Relaxed point defects in BiScO3 (C2/c)

Each is one defect in a periodic cell, named by the atoms that it adds and removes. Nearby atoms may have rearranged, and its site needn't be the most stable one. Unless it was free, the lattice is the bulk crystal's, which may come from another functional.

One interstitial Na atom (Bi12NaO36Sc12, charge +1), loosely relaxed in r2SCAN:
61
Lattice="9.8913 0 -0.0179 4.9456 8.7533 -0.0089 -3.1732 0 9.549" pbc="T T T"
Sc 2.47 4.372 0.001
Sc 7.363 7.213 -0.003
Na 9.9 8.748 -0.018
O 5.502 1.872 0.799
O 10.441 4.705 0.806
O 5.476 7.655 0.759
O 3.015 0.15 1.246
Bi 0.976 1.063 1.251
O 7.863 3.132 1.26
Bi 5.818 3.988 1.264
O 2.988 5.924 1.387
O 7.9 0.153 1.543
Bi 10.881 6.734 1.466
O 2.936 3.039 1.552
O 7.968 6.005 1.597
Sc 4.142 1.484 2.427
Sc 9.058 4.318 2.409
Sc 4.19 7.307 2.408
O 0.469 0.127 3.17
O 5.325 3.089 3.193
O 10.384 5.849 3.322
O 10.308 3.004 3.383
O 5.364 0.146 3.457
Bi 7.374 1.057 3.452
Bi 2.431 3.953 3.492
O 5.385 6.026 3.495
Bi 7.4 6.909 3.5
O 2.827 1.812 4.013
O 7.777 4.752 4.005
O 12.716 7.685 3.977
Sc 0.87 1.431 4.718
Sc 5.832 4.374 4.765
Sc 10.798 7.313 4.817
O 3.89 3.993 5.53
O 8.842 6.932 5.521
O -1.048 1.06 5.556
Bi 4.264 1.837 6.033
O 6.281 2.721 6.035
Bi 9.234 4.791 6.034
Bi 4.295 7.685 6.076
O 6.304 8.599 6.077
O 1.281 2.895 6.212
O 1.359 5.74 6.15
O 6.333 5.661 6.335
O 11.202 8.621 6.359
Sc 7.478 1.441 7.123
Sc 2.607 4.426 7.123
Sc 7.529 7.258 7.102
O 3.689 2.734 7.937
O 8.714 5.693 7.977
O 3.757 8.585 7.987
Bi 0.787 2.015 8.073
O 8.677 2.816 8.151
Bi 5.856 4.761 8.267
O 3.804 5.606 8.276
Bi 10.702 7.688 8.282
O 8.656 8.589 8.286
O 1.22 4.044 8.728
O 6.16 6.876 8.73
O 6.188 1.09 8.77
Sc 4.304 1.529 9.534

One interstitial Na atom (Bi12NaO36Sc12, charge -1), loosely relaxed in r2SCAN:
61
Lattice="9.8913 0 -0.0179 4.9456 8.7533 -0.0089 -3.1732 0 9.549" pbc="T T T"
Sc 7.394 1.458 -0.005
O 5.467 1.774 0.681
O 10.441 4.787 0.67
O 5.479 7.698 0.786
O 12.9 6.063 1.098
Bi 10.952 6.948 1.071
O 3.012 0.175 1.247
Bi 1.026 1.11 1.188
O 7.925 3.076 1.248
Bi 6.069 4.278 1.355
O 7.806 5.844 1.441
O 7.785 0.153 1.598
O 2.963 3.139 1.606
Sc 4.215 1.597 2.274
Sc 4.108 7.319 2.304
Sc 9.105 4.454 2.37
Na 8.638 7.437 2.817
O 5.557 2.985 3.125
O 10.384 6.055 3.071
O 0.378 0.242 3.164
O 5.109 5.776 3.308
O 5.325 0.215 3.467
Bi 7.332 1.147 3.476
O 10.351 3.167 3.476
Bi 2.468 4.076 3.532
O 2.849 1.91 3.981
O 7.823 4.533 3.981
O 12.718 7.69 3.955
Bi 6.436 7.33 4.386
Sc 5.93 4.232 4.739
Sc 0.852 1.585 4.818
Sc 10.784 7.282 4.757
O 3.923 3.924 5.524
O 8.909 6.914 5.544
O -0.984 0.976 5.648
Bi 4.167 1.693 5.897
Bi 9.179 4.731 5.901
O 1.392 5.618 5.928
Bi 3.901 7.497 5.963
O 2.062 0.253 6.114
O 6.392 2.757 6.074
O 6.385 5.743 6.18
O 1.197 2.931 6.276
O 11.211 8.658 6.276
Sc 2.584 4.37 7.099
Sc 7.548 1.483 7.161
Sc 7.692 7.355 7.206
O 3.451 2.476 7.839
O 8.537 5.527 7.911
O 3.51 8.464 8.042
Bi 1.075 1.858 8.231
Bi 5.995 4.815 8.204
O 3.837 5.527 8.275
Bi 10.996 7.7 8.257
O -1.156 2.605 8.42
O 8.842 8.369 8.49
O 1.269 4.014 8.73
O 6.191 6.961 8.657
O 6.185 1.084 8.791
Sc -0.651 4.306 9.482
Sc 4.258 7.225 9.514

One interstitial Na atom (Bi12NaO36Sc12, atomic moments summing to 0.8 μB), loosely relaxed in r2SCAN:
61
Lattice="9.8913 0 -0.0179 4.9456 8.7533 -0.0089 -3.1732 0 9.549" pbc="T T T"
Sc 2.499 4.378 0.002
Na 9.809 8.751 0.044
O 5.479 1.882 0.78
O 10.468 4.694 0.8
O 5.489 7.667 0.78
Bi 0.984 1.082 1.19
Bi 5.878 3.962 1.247
O 3.009 0.126 1.314
O 7.885 3.053 1.322
O 3.032 5.915 1.401
Bi 10.942 6.751 1.394
O 7.783 0.094 1.53
O 2.936 3.055 1.558
O 7.904 5.953 1.57
Sc 4.132 1.509 2.446
Sc 9.073 4.332 2.4
Sc 4.188 7.324 2.434
O 0.371 0.215 3.109
O 5.384 3.087 3.175
O 10.374 5.912 3.245
Bi 7.353 1.083 3.424
O 5.361 0.167 3.481
O 10.289 3.072 3.486
Bi 2.398 3.991 3.531
Bi 7.391 6.917 3.496
O 5.378 6.05 3.551
O 2.814 1.83 3.996
O 7.788 4.771 3.998
O 12.725 7.697 3.984
Sc 0.86 1.392 4.718
Sc 5.829 4.326 4.782
Sc 10.79 7.288 4.814
O 3.886 4.031 5.521
O 8.83 6.949 5.515
O -1.031 1.106 5.604
O 1.32 5.571 5.941
O 6.233 8.414 5.871
O 6.228 2.621 5.978
Bi 4.107 1.866 6.123
Bi 9.072 4.815 6.064
Bi 4.118 7.727 6.112
O 1.554 2.688 6.273
O 6.596 5.446 6.394
O 11.45 8.424 6.421
Sc 2.568 4.481 7.134
Sc 7.489 7.335 7.124
Sc 7.422 1.455 7.154
O 3.879 2.94 8.014
O 8.864 5.855 8.041
O 3.331 0.175 8.101
Bi 0.748 1.981 8.101
O 8.649 2.901 8.108
O 3.886 8.717 8.08
O 3.846 5.681 8.184
Bi 5.826 4.683 8.295
Bi 10.828 7.443 8.366
O 1.219 4.036 8.7
O 6.168 6.859 8.724
O 6.216 1.153 8.793
Sc 4.291 1.441 9.464
Sc 4.204 7.206 9.531
